Relaxed point defects in Co8Pd (I4/mmm)

Each is one defect in a periodic cell, named by the atoms that it adds and removes. Nearby atoms may have rearranged, and its site needn't be the most stable one. Unless it was free, the lattice is the bulk crystal's, which may come from another functional.

Ta in place of one Co atom (Co63Pd8Ta, net moment 118.2 μB), relaxed in r2SCAN:
72
Lattice="7.5984 0 -7.09 0 -7.5984 -7.09 -7.5984 0 -7.09" pbc="T T T"
Co -0.003 -5.031 -17.722
Co -3.766 -6.402 -16.002
Co 3.802 -6.367 -15.957
Co -1.308 -6.282 -15.951
Co 1.323 -6.277 -15.953
Co -1.217 -3.794 -15.952
Co 1.233 -3.798 -15.957
Pd -7.587 -7.588 -14.179
Co -2.579 -7.582 -14.179
Pd 0.008 -7.592 -14.179
Co 2.576 -7.573 -14.179
Co 5.033 -7.594 -14.179
Ta -5.094 -5.096 -14.179
Co -2.41 -5.095 -14.179
Co 2.496 -5.103 -14.179
Co 5.086 -5.113 -14.179
Co 0.027 -5.024 -14.179
Co 0.006 -2.567 -14.179
Co -2.482 -2.484 -14.179
Co 2.487 -2.514 -14.179
Co -3.766 -6.402 -12.355
Co 3.802 -6.367 -12.401
Co -1.308 -6.282 -12.407
Co 1.323 -6.277 -12.405
Co 6.29 -6.284 -12.405
Pd -3.772 -3.774 -12.375
Co -1.217 -3.794 -12.405
Co 1.233 -3.798 -12.401
Pd 3.8 -3.8 -12.393
Co -1.307 -1.308 -12.409
Co 1.316 -1.31 -12.405
Co -6.322 -6.324 -12.349
Co 5.134 -2.466 -10.652
Co -5.11 -5.112 -10.646
Co -2.477 -5.116 -10.634
Co 2.488 -5.111 -10.622
Co 5.121 -5.116 -10.634
Co -0.003 -5.031 -10.636
Co -0.004 -2.563 -10.644
Co -5.115 -2.478 -10.634
Co -2.464 -2.466 -10.616
Co 2.484 -2.479 -10.634
Co -2.561 -0.006 -10.644
Pd -0.011 -0.013 -10.611
Co 2.569 -0.005 -10.632
Co -1.309 -6.284 -8.863
Co 1.276 -6.324 -8.919
Pd -3.799 -3.8 -8.874
Co -1.232 -3.797 -8.868
Co 1.198 -3.768 -8.912
Pd 3.826 -3.774 -8.893
Co -6.282 -1.31 -8.863
Co 1.318 -1.309 -8.86
Co 6.291 -1.308 -8.858
Co -3.796 -1.233 -8.868
Co 3.805 -1.219 -8.862
Co -1.31 -1.311 -8.846
Co -0.076 -5.022 -7.089
Co 0.017 -2.581 -7.089
Co -2.488 -2.489 -7.089
Co 2.505 -2.412 -7.089
Co -5.02 -0.078 -7.089
Co -1.232 -3.797 -5.309
Co 1.198 -3.768 -5.265
Co -1.31 -1.312 -5.332
Co 1.318 -1.309 -5.317
Co -3.796 -1.233 -5.309
Co 3.806 -1.219 -5.315
Pd -0.011 -0.013 -3.567
Co -0.004 -2.563 -3.534
Co -2.561 -0.006 -3.534
Co 2.569 -0.005 -3.546

Ta in place of one Pd atom (Co64Pd7Ta, net moment 119.8 μB), relaxed in r2SCAN:
72
Lattice="7.5984 0 -7.09 0 -7.5984 -7.09 -7.5984 0 -7.09" pbc="T T T"
Co 0 -5.026 -17.729
Co -3.8 -6.372 -15.95
Co 3.8 -6.372 -15.95
Co -1.311 -6.287 -15.954
Co 1.311 -6.287 -15.954
Co -1.226 -3.799 -15.95
Co 1.226 -3.799 -15.95
Co -2.484 -5.114 -14.18
Co 2.484 -5.114 -14.18
Co 0 -5.036 -14.18
Co 0 -2.596 -14.18
Co -3.8 -6.372 -12.41
Co 3.8 -6.372 -12.41
Co -6.277 -6.277 -12.386
Co -1.311 -6.287 -12.406
Co 1.311 -6.287 -12.406
Co 6.277 -6.277 -12.386
Pd -3.799 -3.799 -12.414
Co -1.226 -3.799 -12.41
Co 1.226 -3.799 -12.41
Pd 3.799 -3.799 -12.414
Co -1.321 -1.321 -12.386
Co 1.321 -1.321 -12.386
Co -5.105 -5.105 -10.63
Co -2.493 -5.105 -10.64
Co 2.493 -5.105 -10.64
Co 5.105 -5.105 -10.63
Co 0 -5.026 -10.631
Co 0 -2.572 -10.639
Co -5.105 -2.493 -10.64
Co -2.493 -2.493 -10.63
Co 2.493 -2.493 -10.63
Co 5.105 -2.493 -10.64
Co -2.572 0 -10.639
Pd 0 0 -10.64
Co 2.572 0 -10.639
Co -1.321 -6.277 -8.884
Co 1.321 -6.277 -8.884
Pd -3.799 -3.799 -8.856
Co -1.226 -3.8 -8.86
Co 1.226 -3.8 -8.86
Pd 3.799 -3.799 -8.856
Co -6.277 -1.321 -8.884
Co -1.311 -1.311 -8.864
Co 1.311 -1.311 -8.864
Co 6.277 -1.321 -8.884
Co -3.8 -1.226 -8.86
Co 3.8 -1.226 -8.86
Co -2.472 -5.126 -7.09
Co 2.472 -5.126 -7.09
Co 0 -5.002 -7.09
Co 0 -2.562 -7.09
Co -5.126 -2.472 -7.09
Co -2.484 -2.484 -7.09
Co 2.484 -2.484 -7.09
Co 5.126 -2.472 -7.09
Co -5.002 0 -7.09
Co -2.562 0 -7.09
Pd 0 0 -7.09
Co 2.562 0 -7.09
Co 5.002 0 -7.09
Co -1.226 -3.8 -5.32
Co 1.226 -3.8 -5.32
Co -1.311 -1.311 -5.316
Co 1.311 -1.311 -5.316
Co -3.8 -1.226 -5.32
Co 3.8 -1.226 -5.32
Co 0 -2.572 -3.541
Co -2.572 0 -3.541
Pd 0 0 -3.54
Co 2.572 0 -3.541
Ta 0 0 0

P in place of one Co atom (Co63PPd8, net moment 120 μB), relaxed in r2SCAN:
72
Lattice="7.5984 0 -7.09 0 -7.5984 -7.09 -7.5984 0 -7.09" pbc="T T T"
Co -2.571 -7.594 -17.724
Pd 0.01 -7.588 -17.749
Co -0.005 -5.024 -17.726
Co -3.772 -6.405 -15.961
Co 3.802 -6.37 -15.954
Co -1.298 -6.292 -15.967
Co 1.316 -6.282 -15.955
Co -1.23 -3.8 -15.952
Co 1.229 -3.797 -15.954
Pd 0.005 -7.594 -14.18
Co 2.574 -7.583 -14.18
Co 5.03 -7.597 -14.18
Co -2.395 -5.156 -14.18
Co 2.494 -5.104 -14.18
Co 0.015 -5.025 -14.18
Co 0.002 -2.568 -14.18
Pd -3.838 -3.838 -12.497
Co -3.772 -6.405 -12.399
Co 3.802 -6.37 -12.406
Co -6.267 -6.267 -12.414
Co -1.298 -6.292 -12.394
Co 1.316 -6.282 -12.405
Co 6.286 -6.274 -12.405
Co -1.23 -3.8 -12.408
Co 1.229 -3.797 -12.406
Pd 3.798 -3.8 -12.404
Co -1.311 -1.311 -12.412
Co 1.324 -1.312 -12.405
Co -2.5 -5.102 -10.651
Co -5.102 -2.5 -10.651
Co -2.504 -2.504 -10.673
Co -2.571 -7.594 -10.636
Pd 0.01 -7.588 -10.611
Co -5.111 -5.111 -10.628
Co 2.488 -5.111 -10.642
Co 5.099 -5.102 -10.619
Co -0.005 -5.024 -10.634
Co 0.004 -2.571 -10.634
Co 2.497 -2.5 -10.619
Co 5.095 -2.504 -10.597
Co 2.574 -0.005 -10.636
Co -1.312 -6.274 -8.865
Co 1.331 -6.267 -8.856
Pd -3.8 -3.8 -8.866
Co -1.239 -3.794 -8.87
Co 1.193 -3.772 -8.871
Co -6.274 -1.312 -8.865
Co -1.315 -1.315 -8.885
Co 1.306 -1.298 -8.877
Co 6.288 -1.311 -8.858
Co -3.794 -1.239 -8.87
Co 3.798 -1.23 -8.862
Pd 3.761 -3.838 -8.773
Pd 0.002 -7.597 -7.09
P 2.447 -5.152 -7.09
Co -2.478 -5.111 -7.09
Co -0.012 -5.019 -7.09
Co -0.038 -2.554 -7.09
Co -5.111 -2.478 -7.09
Co -2.493 -2.493 -7.09
Co 5.123 -2.476 -7.09
Co 2.443 -2.395 -7.09
Co -5.019 -0.012 -7.09
Co -2.554 -0.038 -7.09
Co -1.239 -3.794 -5.31
Co 1.193 -3.772 -5.309
Co -1.315 -1.315 -5.295
Co 1.306 -1.298 -5.304
Co -3.794 -1.239 -5.31
Co 3.798 -1.23 -5.318
Co 0.004 -2.571 -3.546
Co 2.574 -0.005 -3.544

P in place of one Pd atom (Co64PPd7, net moment 121.3 μB), relaxed in r2SCAN:
72
Lattice="7.5984 0 -7.09 0 -7.5984 -7.09 -7.5984 0 -7.09" pbc="T T T"
Co -2.568 -7.597 -17.721
Pd 0.004 -7.596 -17.693
Co 2.575 -7.597 -17.72
Co 0.003 -5.025 -17.72
Co -3.807 -6.369 -15.949
Co 3.814 -6.369 -15.949
Co -1.317 -6.275 -15.937
Co 1.324 -6.276 -15.937
Co -1.224 -3.786 -15.949
Co 1.231 -3.786 -15.949
P -7.595 -7.596 -14.178
Co -5.055 -7.596 -14.179
Co -2.587 -7.596 -14.179
Pd 0.003 -7.597 -14.179
Co 2.594 -7.596 -14.179
Co 5.061 -7.596 -14.179
Co -5.094 -5.096 -14.179
Co -2.495 -5.098 -14.179
Co 2.502 -5.098 -14.179
Co 0.003 -5.006 -14.179
Co -2.497 -2.499 -14.179
Co 0.004 -2.538 -14.179
Co -3.807 -6.369 -12.408
Co 3.814 -6.369 -12.409
Co -6.314 -6.315 -12.435
Co -1.317 -6.275 -12.421
Co 1.324 -6.276 -12.421
Co 6.321 -6.316 -12.436
Pd -3.796 -3.797 -12.377
Co -1.224 -3.786 -12.409
Co 1.231 -3.786 -12.409
Pd 3.803 -3.797 -12.377
Co -1.277 -1.279 -12.436
Co 1.284 -1.279 -12.436
Pd 0.003 -7.596 -10.665
Co -2.568 -7.596 -10.637
Co 2.575 -7.596 -10.637
Co -5.131 -5.133 -10.648
Co -2.46 -5.133 -10.619
Co 2.467 -5.133 -10.619
Co 5.138 -5.133 -10.648
Co 0.003 -5.025 -10.637
Co 0.003 -2.57 -10.63
Co -5.131 -2.462 -10.619
Co -2.46 -2.462 -10.648
Co 2.467 -2.462 -10.648
Co 5.138 -2.462 -10.619
Pd -3.796 -3.797 -8.891
Co -1.224 -3.809 -8.859
Co 1.231 -3.809 -8.859
Pd 3.803 -3.797 -8.891
Co -3.807 -1.226 -8.859
Co 3.814 -1.226 -8.859
Co -1.277 -6.316 -8.831
Co 1.284 -6.315 -8.832
Co -6.314 -1.279 -8.831
Co -1.317 -1.319 -8.847
Co 1.324 -1.319 -8.847
Co 6.321 -1.279 -8.831
Co -2.497 -5.096 -7.089
Co 0.004 -5.057 -7.089
Co 0.003 -2.589 -7.089
Co -5.094 -2.498 -7.089
Co -2.495 -2.496 -7.089
Co 2.502 -2.497 -7.089
Co -1.224 -3.809 -5.319
Co 1.231 -3.808 -5.318
Co -1.317 -1.319 -5.331
Co 1.324 -1.319 -5.331
Co -3.807 -1.226 -5.318
Co 3.814 -1.226 -5.319
Co 0.003 -2.569 -3.547

Cr in place of one Co atom (Co63CrPd8, net moment 116.2 μB), relaxed in r2SCAN:
72
Lattice="7.5984 0 -7.09 0 -7.5984 -7.09 -7.5984 0 -7.09" pbc="T T T"
Co -0.003 -5.028 -17.721
Co -3.785 -6.393 -15.975
Co 3.801 -6.37 -15.954
Co -1.31 -6.285 -15.954
Co 1.313 -6.286 -15.951
Co -1.227 -3.798 -15.951
Co 1.228 -3.798 -15.954
Co 2.572 -7.588 -14.18
Co -2.454 -5.117 -14.18
Co 2.489 -5.11 -14.18
Co 5.099 -5.114 -14.18
Co 0.01 -5.026 -14.18
Co -0.001 -2.567 -14.18
Co 2.485 -2.5 -14.18
Co -3.785 -6.393 -12.385
Co 3.801 -6.37 -12.406
Co -6.293 -6.293 -12.374
Co -1.31 -6.285 -12.406
Co 1.313 -6.286 -12.409
Co 6.289 -6.285 -12.407
Pd -3.796 -3.796 -12.399
Co -1.227 -3.798 -12.409
Co 1.228 -3.798 -12.406
Pd 3.798 -3.8 -12.403
Co -1.31 -1.31 -12.416
Co 1.314 -1.31 -12.407
Co -5.113 -5.113 -10.629
Co -2.484 -5.112 -10.633
Co 2.485 -5.113 -10.641
Co 5.115 -5.112 -10.637
Co -0.003 -5.028 -10.639
Co -0.004 -2.566 -10.642
Co -5.112 -2.484 -10.633
Co -2.483 -2.483 -10.635
Co 2.486 -2.484 -10.637
Co 5.115 -2.483 -10.635
Co -2.566 -0.004 -10.642
Pd -0.005 -0.005 -10.627
Co 2.571 -0.003 -10.631
Co -1.31 -6.285 -8.863
Co 1.305 -6.293 -8.896
Pd -3.8 -3.8 -8.867
Co -1.233 -3.796 -8.866
Co 1.205 -3.785 -8.885
Pd 3.802 -3.796 -8.871
Co -6.285 -1.31 -8.863
Co -1.315 -1.315 -8.857
Co 1.314 -1.31 -8.864
Co 6.288 -1.31 -8.854
Co -3.796 -1.233 -8.866
Co 3.8 -1.227 -8.861
Pd 0.014 -7.585 -7.09
Cr 2.492 -5.106 -7.09
Co -0.035 -5.018 -7.09
Co -0.001 -2.575 -7.09
Co -2.485 -2.485 -7.09
Co 2.481 -2.454 -7.09
Co 5.111 -2.488 -7.09
Co -5.018 -0.035 -7.09
Co -2.575 -0.001 -7.09
Pd -0.002 -0.002 -7.09
Co 5.031 -0.001 -7.09
Co -1.233 -3.796 -5.314
Co 1.205 -3.785 -5.295
Co -1.315 -1.315 -5.323
Co 1.314 -1.31 -5.316
Co -3.796 -1.233 -5.314
Co 3.8 -1.227 -5.319
Pd -0.005 -0.005 -3.553
Co -0.004 -2.566 -3.538
Co -2.566 -0.004 -3.538
Co 2.571 -0.003 -3.549

Cr in place of one Pd atom (Co64CrPd7, net moment 118 μB), relaxed in r2SCAN:
72
Lattice="7.5984 0 -7.09 0 -7.5984 -7.09 -7.5984 0 -7.09" pbc="T T T"
Co 0 -5.028 -17.725
Co -3.806 -6.371 -15.95
Co 3.806 -6.371 -15.95
Co -1.315 -6.283 -15.949
Co 1.315 -6.283 -15.949
Co -1.227 -3.793 -15.95
Co 1.227 -3.793 -15.95
Co -2.491 -5.108 -14.18
Co 2.491 -5.108 -14.18
Co 0 -5.027 -14.18
Co 0 -2.549 -14.18
Co -3.806 -6.371 -12.41
Co 3.806 -6.371 -12.41
Co -6.301 -6.301 -12.42
Co -1.315 -6.283 -12.412
Co 1.315 -6.283 -12.412
Co 6.301 -6.301 -12.42
Pd -3.799 -3.799 -12.406
Co -1.227 -3.793 -12.41
Co 1.227 -3.793 -12.41
Pd 3.799 -3.799 -12.406
Co -1.298 -1.298 -12.42
Co 1.298 -1.298 -12.42
Co -5.113 -5.113 -10.634
Co -2.485 -5.113 -10.636
Co 2.485 -5.113 -10.636
Co 5.113 -5.113 -10.634
Co 0 -5.028 -10.635
Co 0 -2.571 -10.635
Co -5.113 -2.485 -10.636
Co -2.485 -2.485 -10.634
Co 2.485 -2.485 -10.634
Co 5.113 -2.485 -10.636
Co -2.571 0 -10.635
Pd 0 0 -10.626
Co 2.571 0 -10.635
Co -1.298 -6.301 -8.85
Co 1.298 -6.301 -8.85
Pd -3.799 -3.799 -8.864
Co -1.227 -3.806 -8.86
Co 1.227 -3.806 -8.86
Pd 3.799 -3.799 -8.864
Co -6.301 -1.298 -8.85
Co -1.315 -1.315 -8.859
Co 1.315 -1.315 -8.859
Co 6.301 -1.298 -8.85
Co -3.806 -1.227 -8.86
Co 3.806 -1.227 -8.86
Co -2.484 -5.114 -7.09
Co 2.484 -5.114 -7.09
Co 0 -5.049 -7.09
Co 0 -2.572 -7.09
Co -5.114 -2.484 -7.09
Co -2.491 -2.491 -7.09
Co 2.491 -2.491 -7.09
Co 5.114 -2.484 -7.09
Co -5.049 0 -7.09
Co -2.572 0 -7.09
Pd 0 0 -7.09
Co 2.572 0 -7.09
Co 5.049 0 -7.09
Co -1.227 -3.806 -5.32
Co 1.227 -3.806 -5.32
Co -1.315 -1.315 -5.322
Co 1.315 -1.315 -5.322
Co -3.806 -1.227 -5.32
Co 3.806 -1.227 -5.32
Pd 0 0 -3.554
Co 0 -2.571 -3.545
Co -2.571 0 -3.545
Co 2.571 0 -3.545
Cr 0 0 0

Pt in place of one Co atom (Co63Pd8Pt, net moment 120.6 μB), relaxed in r2SCAN:
72
Lattice="7.5984 0 -7.09 0 -7.5984 -7.09 -7.5984 0 -7.09" pbc="T T T"
Co -0.003 -5.029 -17.716
Co -3.782 -6.39 -15.986
Co 3.8 -6.369 -15.955
Co -1.22 -3.796 -15.953
Co 1.23 -3.799 -15.955
Co -1.313 -6.28 -15.948
Co 1.314 -6.285 -15.95
Pd 0.001 -7.597 -14.18
Co 2.574 -7.596 -14.18
Co 5.029 -7.596 -14.18
Co -2.468 -5.1 -14.18
Co 2.486 -5.113 -14.18
Co 5.095 -5.113 -14.18
Co 0.002 -5.024 -14.18
Co 0.002 -2.569 -14.18
Co 2.485 -2.503 -14.18
Co -3.782 -6.39 -12.374
Co 3.8 -6.369 -12.405
Co -1.313 -6.28 -12.412
Co 1.314 -6.285 -12.41
Co 6.286 -6.29 -12.406
Pd -3.769 -3.769 -12.354
Co -1.22 -3.796 -12.407
Co 1.23 -3.799 -12.405
Pd 3.798 -3.8 -12.402
Co -1.309 -1.309 -12.413
Co 1.308 -1.313 -12.406
Co -6.311 -6.311 -12.345
Co -5.114 -5.114 -10.621
Co -2.476 -5.117 -10.626
Co 2.485 -5.114 -10.649
Co 5.122 -5.117 -10.644
Co -0.003 -5.029 -10.644
Co -0.003 -2.568 -10.638
Co -5.117 -2.476 -10.626
Co -2.475 -2.475 -10.626
Co 2.482 -2.476 -10.644
Co 5.123 -2.475 -10.644
Co -2.568 -0.003 -10.638
Pd -0.009 -0.009 -10.616
Co 2.569 -0.003 -10.626
Co -1.313 -6.29 -8.864
Co 1.288 -6.311 -8.925
Pd -3.8 -3.8 -8.868
Co -1.234 -3.796 -8.868
Co 1.208 -3.782 -8.896
Pd 3.83 -3.769 -8.916
Co -6.29 -1.313 -8.864
Co 1.318 -1.313 -8.858
Co 6.289 -1.309 -8.857
Co -3.796 -1.234 -8.868
Co 3.803 -1.22 -8.863
Co -1.316 -1.316 -8.849
Pd 0.008 -7.59 -7.09
Pt 2.475 -5.123 -7.09
Co -0.065 -5.017 -7.09
Co -0.001 -2.571 -7.09
Co -2.486 -2.486 -7.09
Co 2.499 -2.468 -7.09
Co 5.117 -2.482 -7.09
Co -5.017 -0.065 -7.09
Co -2.571 -0.001 -7.09
Co -1.234 -3.796 -5.312
Co 1.208 -3.782 -5.284
Co -1.316 -1.316 -5.331
Co 1.318 -1.313 -5.322
Co -3.796 -1.234 -5.312
Co 3.803 -1.22 -5.317
Pd -0.009 -0.009 -3.564
Co 2.569 -0.003 -3.554
Co -0.003 -2.568 -3.542
Co -2.568 -0.003 -3.542

Pt in place of one Pd atom (Co64Pd7Pt, net moment 122.4 μB), relaxed in r2SCAN:
72
Lattice="7.5984 0 -7.09 0 -7.5984 -7.09 -7.5984 0 -7.09" pbc="T T T"
Co 0 -5.027 -17.725
Co -3.8 -6.37 -15.951
Co 3.8 -6.37 -15.951
Co -1.313 -6.285 -15.951
Co 1.313 -6.285 -15.951
Co -1.228 -3.798 -15.951
Co 1.228 -3.798 -15.951
Co -2.488 -5.11 -14.18
Co 2.488 -5.11 -14.18
Co 0 -5.028 -14.18
Co 0 -2.569 -14.18
Co -3.8 -6.37 -12.409
Co 3.8 -6.37 -12.409
Co -6.286 -6.286 -12.408
Co -1.313 -6.285 -12.409
Co 1.313 -6.285 -12.409
Co 6.286 -6.286 -12.408
Pd -3.799 -3.799 -12.402
Co -1.228 -3.798 -12.409
Co 1.228 -3.798 -12.409
Pd 3.799 -3.799 -12.402
Co -1.312 -1.312 -12.408
Co 1.312 -1.312 -12.408
Co -5.113 -5.113 -10.634
Co -2.485 -5.113 -10.636
Co 2.485 -5.113 -10.636
Co 5.113 -5.113 -10.634
Co 0 -5.027 -10.635
Co 0 -2.571 -10.635
Co -5.113 -2.485 -10.636
Co -2.485 -2.485 -10.634
Co 2.485 -2.485 -10.634
Co 5.113 -2.485 -10.636
Co -2.571 0 -10.635
Pd 0 0 -10.626
Co 2.571 0 -10.635
Co -1.312 -6.286 -8.862
Co 1.312 -6.286 -8.862
Pd -3.799 -3.799 -8.868
Co -1.228 -3.8 -8.861
Co 1.228 -3.8 -8.861
Pd 3.799 -3.799 -8.868
Co -6.286 -1.312 -8.862
Co -1.313 -1.313 -8.861
Co 1.313 -1.313 -8.861
Co 6.286 -1.312 -8.862
Co -3.8 -1.228 -8.861
Co 3.8 -1.228 -8.861
Co -2.494 -5.104 -7.09
Co 2.494 -5.104 -7.09
Co 0 -5.029 -7.09
Co 0 -2.57 -7.09
Co -5.104 -2.494 -7.09
Co -2.488 -2.488 -7.09
Co 2.488 -2.488 -7.09
Co 5.104 -2.494 -7.09
Co -5.029 0 -7.09
Co -2.57 0 -7.09
Pd 0 0 -7.09
Co 2.57 0 -7.09
Co 5.029 0 -7.09
Co -1.228 -3.8 -5.319
Co 1.228 -3.8 -5.319
Co -1.313 -1.313 -5.319
Co 1.313 -1.313 -5.319
Co -3.8 -1.228 -5.319
Co 3.8 -1.228 -5.319
Pd 0 0 -3.554
Co 0 -2.571 -3.545
Co -2.571 0 -3.545
Co 2.571 0 -3.545
Pt 0 0 0

Fe in place of one Co atom (Co63FePd8, net moment 123 μB), relaxed in r2SCAN:
72
Lattice="7.5984 0 -7.09 0 -7.5984 -7.09 -7.5984 0 -7.09" pbc="T T T"
Co -0.003 -5.03 -17.726
Co -3.791 -6.376 -15.965
Co 3.798 -6.369 -15.955
Co -1.313 -6.287 -15.953
Co 1.315 -6.283 -15.955
Co -1.228 -3.799 -15.954
Co 1.229 -3.8 -15.955
Co -2.576 -7.593 -14.18
Pd 0.001 -7.597 -14.18
Co 2.57 -7.594 -14.18
Co -2.461 -5.105 -14.18
Co 2.489 -5.11 -14.18
Co 5.107 -5.11 -14.18
Co 0.005 -5.029 -14.18
Co 0 -2.571 -14.18
Co 2.488 -2.491 -14.18
Co -3.791 -6.376 -12.395
Co 3.798 -6.369 -12.405
Co -6.298 -6.298 -12.399
Co -1.313 -6.287 -12.407
Co 1.315 -6.283 -12.405
Co 6.287 -6.286 -12.407
Pd -3.795 -3.795 -12.406
Co -1.228 -3.799 -12.406
Co 1.229 -3.8 -12.405
Pd 3.798 -3.801 -12.403
Co -1.312 -1.312 -12.407
Co 1.313 -1.311 -12.407
Co -5.111 -5.111 -10.644
Co -2.487 -5.112 -10.638
Co 2.488 -5.111 -10.626
Co 5.111 -5.112 -10.632
Co -0.003 -5.03 -10.634
Co 0 -2.571 -10.633
Co -5.112 -2.487 -10.638
Co -2.483 -2.483 -10.632
Co 2.486 -2.487 -10.632
Co 5.116 -2.483 -10.638
Co -2.571 0 -10.633
Pd -0.003 -0.003 -10.632
Co 2.569 -0.003 -10.636
Co -1.311 -6.286 -8.863
Co 1.3 -6.298 -8.871
Pd -3.801 -3.801 -8.867
Co -1.231 -3.8 -8.864
Co 1.222 -3.791 -8.875
Pd 3.803 -3.795 -8.864
Co -6.286 -1.311 -8.863
Co -1.312 -1.312 -8.86
Co 1.311 -1.313 -8.863
Co 6.287 -1.312 -8.863
Co -3.8 -1.231 -8.864
Co 3.799 -1.228 -8.864
Pd 0.001 -7.597 -7.09
Fe 2.498 -5.101 -7.09
Co -0.022 -5.03 -7.09
Co 0.006 -2.576 -7.09
Co -2.488 -2.488 -7.09
Co 2.494 -2.461 -7.09
Co 5.108 -2.49 -7.09
Co -5.03 -0.022 -7.09
Co 5.027 0 -7.09
Co -1.231 -3.8 -5.316
Co 1.222 -3.791 -5.305
Co -1.312 -1.312 -5.32
Co 1.311 -1.313 -5.317
Co -3.8 -1.231 -5.316
Co 3.799 -1.228 -5.316
Co 0 -2.571 -3.547
Co -2.571 0 -3.547
Pd -0.003 -0.003 -3.548
Co 2.569 -0.003 -3.544

Fe in place of one Pd atom (Co64FePd7, net moment 124.7 μB), relaxed in r2SCAN:
72
Lattice="7.5984 0 -7.09 0 -7.5984 -7.09 -7.5984 0 -7.09" pbc="T T T"
Co -2.566 -7.597 -17.722
Pd 0.004 -7.596 -17.703
Co 2.573 -7.596 -17.723
Co 0.003 -5.027 -17.723
Co -3.807 -6.369 -15.948
Co 3.814 -6.37 -15.948
Co -1.314 -6.279 -15.944
Co 1.321 -6.279 -15.944
Co -1.224 -3.786 -15.948
Co 1.23 -3.786 -15.948
Fe -7.595 -7.597 -14.178
Co -5.053 -7.596 -14.179
Co -2.579 -7.596 -14.179
Pd 0.003 -7.596 -14.179
Co 2.586 -7.596 -14.179
Co 5.061 -7.596 -14.179
Co -5.115 -5.117 -14.179
Co -2.489 -5.104 -14.179
Co 2.496 -5.104 -14.179
Co 0.003 -5.014 -14.179
Co -2.476 -2.477 -14.179
Co 0.003 -2.539 -14.179
Co -3.807 -6.369 -12.409
Co 3.814 -6.37 -12.409
Co -6.311 -6.312 -12.421
Co -1.314 -6.279 -12.413
Co 1.321 -6.279 -12.413
Co 6.318 -6.312 -12.421
Pd -3.796 -3.797 -12.4
Co -1.224 -3.786 -12.409
Co 1.23 -3.786 -12.409
Pd 3.802 -3.797 -12.4
Co -1.281 -1.282 -12.421
Co 1.288 -1.282 -12.421
Pd 0.004 -7.596 -10.655
Co -2.566 -7.597 -10.635
Co 2.573 -7.596 -10.635
Co -5.114 -5.115 -10.64
Co -2.478 -5.115 -10.628
Co 2.484 -5.115 -10.628
Co 5.121 -5.115 -10.64
Co 0.003 -5.027 -10.635
Co 0.003 -2.568 -10.632
Co -5.114 -2.479 -10.628
Co -2.478 -2.48 -10.64
Co 2.485 -2.479 -10.64
Co 5.121 -2.479 -10.628
Pd -3.796 -3.797 -8.868
Co -1.224 -3.809 -8.858
Co 1.23 -3.809 -8.858
Pd 3.803 -3.797 -8.868
Co -1.314 -1.315 -8.854
Co 1.321 -1.315 -8.854
Co -3.807 -1.225 -8.858
Co 3.814 -1.225 -8.858
Co -1.28 -6.313 -8.846
Co 1.288 -6.313 -8.846
Co -6.311 -1.282 -8.846
Co 6.318 -1.282 -8.846
Co -2.476 -5.117 -7.089
Co 0.004 -5.055 -7.089
Co 0.003 -2.58 -7.089
Co -5.116 -2.477 -7.089
Co -2.488 -2.49 -7.089
Co 2.495 -2.49 -7.089
Co -1.224 -3.808 -5.319
Co 1.23 -3.808 -5.319
Co -1.314 -1.315 -5.323
Co 1.321 -1.315 -5.323
Co -3.807 -1.225 -5.319
Co 3.814 -1.225 -5.319
Co 0.003 -2.568 -3.545
